Relaxed structures: Pm-3m NiAl(111) on P4/mmm K2PdCl4(100)

4 cells of NiAl(111) on 2 of K2PdCl4(100), with [1-21] along [010]; the film is strained by +0.1% and −0.7% in the plane and +0.3% along its normal. The learned potential PET-MAD placed the film on the substrate, for up to three pairs of terminations. DFT then relaxed up to 6 Å on each side of the interface, with the rest of the substrate held and the rest of the film rigid, and the same atoms of each slab alone.

The interface (28 Al, 24 Cl, 12 K, 28 Ni and 6 Pd atoms), relaxed in r2SCAN+rVV10:
98
Lattice="0 7.0043 0 -8.0222 0 0 0 0 44.8" pbc="T T F"
K -2.008 0 6.631
Cl -4.009 1.66 8.12
Cl -0.001 1.656 8.119
Cl -0.008 5.348 8.118
Cl -4.018 5.352 8.116
Pd -8.006 0.001 9.745
Pd -4.025 0.002 9.745
K -6.017 3.504 9.735
K -2.009 3.506 9.815
Cl -8.007 1.637 11.39
Cl -4.025 1.638 11.391
Cl -8.008 5.367 11.391
Cl -4.026 5.368 11.391
K -6.017 0 13.243
K -2.006 0 13.243
Cl -4.011 1.637 15.108
Cl 0 1.637 15.108
Cl -4.011 5.367 15.108
Cl 0 5.367 15.108
Pd -4.011 0 16.745
Pd 0 0 16.745
K -6.017 3.502 16.745
K -2.006 3.502 16.745
Cl -4.011 1.637 18.382
Cl 0 1.637 18.382
Cl -4.011 5.367 18.382
Cl 0 5.367 18.382
K -6.017 0 20.247
K -2.006 0 20.247
Cl -3.837 5.171 22.009
Cl -0.127 5.279 22.107
Cl -0.026 1.509 22.236
Cl -4.152 1.464 22.361
K -6.096 3.499 23.306
Pd -2.751 6.775 23.468
K -2.05 3.358 23.598
Pd -0.037 6.84 23.916
K -5.13 6.759 25.073
Cl -2.481 1.058 25.508
Cl -0.142 5.014 25.496
Cl -7.312 1.53 25.578
Cl -4.33 4.027 25.644
Ni -0.657 4.695 27.65
Ni -6.736 1.148 27.689
Ni -2.704 1.094 27.688
Ni -4.679 4.641 27.72
Al -4.703 2.309 28.278
Al -0.708 2.342 28.278
Al -6.685 5.829 28.327
Al -2.676 5.806 28.314
Ni -0.685 0.001 29.208
Ni -6.698 3.492 29.182
Ni -2.683 3.488 29.18
Ni -4.691 6.991 29.153
Al -6.698 1.173 30.013
Al -2.687 1.174 30.017
Al -4.692 4.671 30.028
Al -0.679 4.67 29.998
Ni -4.689 2.337 30.836
Ni -0.678 2.343 30.839
Ni -6.7 5.841 30.85
Ni -2.681 5.845 30.845
Al -4.691 0.013 31.656
Al -0.68 0.014 31.668
Al -6.696 3.511 31.659
Al -2.683 3.512 31.659
Ni -6.695 1.186 32.471
Ni -2.687 1.187 32.474
Ni -4.689 4.691 32.471
Ni -0.68 4.684 32.462
Al -4.69 2.358 33.31
Al -0.679 2.358 33.31
Al -6.696 5.86 33.31
Al -2.685 5.86 33.31
Ni -4.69 0.028 34.148
Ni -0.678 0.028 34.148
Ni -6.695 3.53 34.148
Ni -2.684 3.53 34.148
Al -6.695 1.2 34.962
Al -2.684 1.2 34.962
Al -4.689 4.702 34.962
Al -0.678 4.702 34.962
Ni -4.691 2.373 35.761
Ni -0.68 2.373 35.761
Ni -6.697 5.875 35.761
Ni -2.686 5.875 35.761
Al -4.691 0.04 36.692
Al -0.68 0.04 36.692
Al -6.697 3.542 36.692
Al -2.686 3.542 36.692
Ni -6.696 1.211 37.387
Ni -2.684 1.211 37.387
Ni -4.69 4.714 37.387
Ni -0.679 4.714 37.387
Al -4.692 2.38 38.201
Al -0.681 2.38 38.201
Al -6.698 5.882 38.201
Al -2.687 5.882 38.201

The slab of P4/mmm K2PdCl4(100) alone (24 Cl, 12 K and 6 Pd atoms), relaxed in r2SCAN+rVV10:
42
Lattice="0 7.0043 0 -8.0222 0 0 0 0 33.6" pbc="T T F"
K -2.008 0 6.686
Cl -4.009 1.66 8.175
Cl -0.001 1.656 8.174
Cl -0.008 5.348 8.173
Cl -4.018 5.352 8.171
Pd -8.006 0.001 9.8
Pd -4.025 0.002 9.8
K -6.017 3.504 9.79
K -2.009 3.506 9.87
Cl -8.007 1.637 11.446
Cl -4.025 1.638 11.446
Cl -8.008 5.367 11.447
Cl -4.026 5.368 11.446
K -6.017 0 13.298
K -2.006 0 13.298
Cl -4.011 1.637 15.163
Cl 0 1.637 15.163
Cl -4.011 5.367 15.163
Cl 0 5.367 15.163
Pd -4.011 0 16.8
Pd 0 0 16.8
K -6.017 3.502 16.8
K -2.006 3.502 16.8
Cl -4.011 1.637 18.437
Cl 0 1.637 18.437
Cl -4.011 5.367 18.437
Cl 0 5.367 18.437
K -6.017 0 20.302
K -2.006 0 20.302
Cl -3.994 5.367 22.148
Cl -3.995 1.641 22.151
Cl -0.008 1.639 22.158
Cl -0.02 5.366 22.153
K -6.006 3.501 23.729
Pd -3.988 0.001 23.793
K -1.994 3.489 23.82
Pd 0 7.003 23.8
Cl -7.989 1.647 25.433
Cl -4.015 1.651 25.425
Cl -8.015 5.342 25.422
Cl -3.986 5.344 25.414
K -5.998 6.951 26.914

The strained slab of Pm-3m NiAl(111) alone (28 Al and 28 Ni atoms), relaxed in r2SCAN+rVV10:
56
Lattice="0 7.0043 0 -8.0222 0 0 0 0 24" pbc="T T F"
Ni -6.697 1.133 6.794
Ni -2.685 1.132 6.794
Ni -4.692 4.635 6.794
Ni -0.68 4.636 6.794
Al -4.691 2.312 7.298
Al -0.68 2.313 7.298
Al -6.697 5.815 7.298
Al -2.686 5.814 7.298
Ni -6.697 3.484 8.128
Ni -2.686 3.484 8.127
Ni -4.691 6.986 8.127
Ni -0.68 6.986 8.128
Al -6.697 1.166 9.055
Al -2.686 1.166 9.056
Al -4.691 4.668 9.056
Al -0.68 4.668 9.055
Ni -4.691 2.337 9.832
Ni -0.68 2.337 9.832
Ni -6.697 5.839 9.832
Ni -2.685 5.839 9.832
Al -4.691 0.004 10.654
Al -0.68 0.004 10.654
Al -6.696 3.506 10.654
Al -2.685 3.506 10.654
Ni -6.696 1.179 11.492
Ni -2.685 1.179 11.492
Ni -4.691 4.681 11.492
Ni -0.679 4.681 11.492
Al -4.691 2.351 12.309
Al -0.68 2.351 12.309
Al -6.696 5.853 12.309
Al -2.685 5.853 12.309
Ni -4.69 0.021 13.147
Ni -0.679 0.021 13.147
Ni -6.696 3.523 13.147
Ni -2.684 3.523 13.147
Al -6.695 1.193 13.961
Al -2.684 1.193 13.961
Al -4.69 4.695 13.961
Al -0.678 4.695 13.961
Ni -4.692 2.366 14.76
Ni -0.681 2.366 14.76
Ni -6.697 5.868 14.76
Ni -2.686 5.868 14.76
Al -4.692 0.033 15.691
Al -0.681 0.033 15.691
Al -6.697 3.535 15.691
Al -2.686 3.535 15.691
Ni -6.696 1.204 16.386
Ni -2.685 1.204 16.386
Ni -4.69 4.707 16.386
Ni -0.679 4.707 16.386
Al -4.692 2.373 17.2
Al -0.681 2.373 17.2
Al -6.698 5.875 17.2
Al -2.687 5.875 17.2
